Computed properties of Tl2SnF2Br4 (C2/m)

This crystal was derived from Tl2SnF2Cl4 (C2/m; itself a constructed crystal) by replacing Cl by Br.

VASP relaxed the cell in r2SCAN+rVV10, with PBE PAW potentials (F, Br, Sn_d, Tl_d), a 520 eV cutoff, Gaussian smearing of 0.02 eV. That geometry also served for the hybrid HSE06 (VASP) and the hybrid r2SCANh (VASP). A copy was also relaxed with rev-vdW-DF2 (VASP).

Computing times, on virtual CPUs of a shared Intel Xeon server
Method | k-points | One run
r2SCAN+rVV10 (VASP) | 5×5×5 | 4.2 min on 12 CPUs
rev-vdW-DF2 (VASP) | 5×5×5 | 3.9 min on 16 CPUs
HLE17 (VASP) | 5×5×5 | 7.5 min on 4 CPUs
r2SCANh (VASP) | 3×3×3 | 2.7 min on 16 CPUs
HSE06 (VASP) | 3×3×3 | 3.3 min on 16 CPUs
HSE06+BSE (VASP) | 5×5×6 | 55 min on 16 CPUs
One run is the wall time to compute the 9-atom cell from scratch, at fixed geometry with those k-points, plus any analysis of its bands, orbitals and charges, which differs between methods. The time of a method with +BSE in its name includes its semilocal bands and screening, but not the run whose gap it borrows.

The r2SCANh k-mesh misses a band edge, which was reached by a step of 0.11 eV along the r2SCAN+rVV10 bands. Spin-orbit coupling is left out of the properties listed below, though the crystal holds Tl. The formation energy's elemental references include the Br2 molecule. r2SCANh is a global hybrid on r2SCAN.

Monoclinic, C2/m (No. 12), with a = 9.119 Å, b = 10.333 Å, c = 6.826 Å, β = 130.6°
F 4i (0.165, 0, 0.402)
Br 4h (0, 0.2521, 1/2), 4i (0.705, 0, 0.009)
Sn 2c (0, 0, 1/2)
Tl 4g (0, 0.2038, 0)

Sn has 4 Br at 2.60 and 2 F at 2.00 Å.

Band gap (eV): r2SCAN+rVV10 gives 2.56, HSE06 gives 3.14, rev-vdW-DF2 gives 1.89, r2SCANh gives 3.25
Formation energy (eV/atom): r2SCAN+rVV10 gives −1.542, rev-vdW-DF2 gives −1.429
Volume per atom (Å³): r2SCAN+rVV10 gives 27.12, rev-vdW-DF2 gives 27.68
Harmonic-mean electron mass (m_e): r2SCAN+rVV10 gives 0.614
Harmonic-mean hole mass (m_e): r2SCAN+rVV10 gives 1.01

In r2SCAN+rVV10 the conduction edge is mainly Sn s and Br p. Excitons were added by the Bethe-Salpeter equation (HSE06+BSE, in VASP), on r2SCAN bands moved rigidly to the gap of HSE06. In tests, such excitons' binding energies lay 10 to 90% above those of published calculations. The ions are held still. In a polar crystal their screening weakens the real binding, at times severalfold if it is well under 1 eV. In HSE06+BSE, the lowest direct exciton's binding energy is 0.69 eV. The binding energy counts from the smallest direct gap, and that exciton is dark or weak.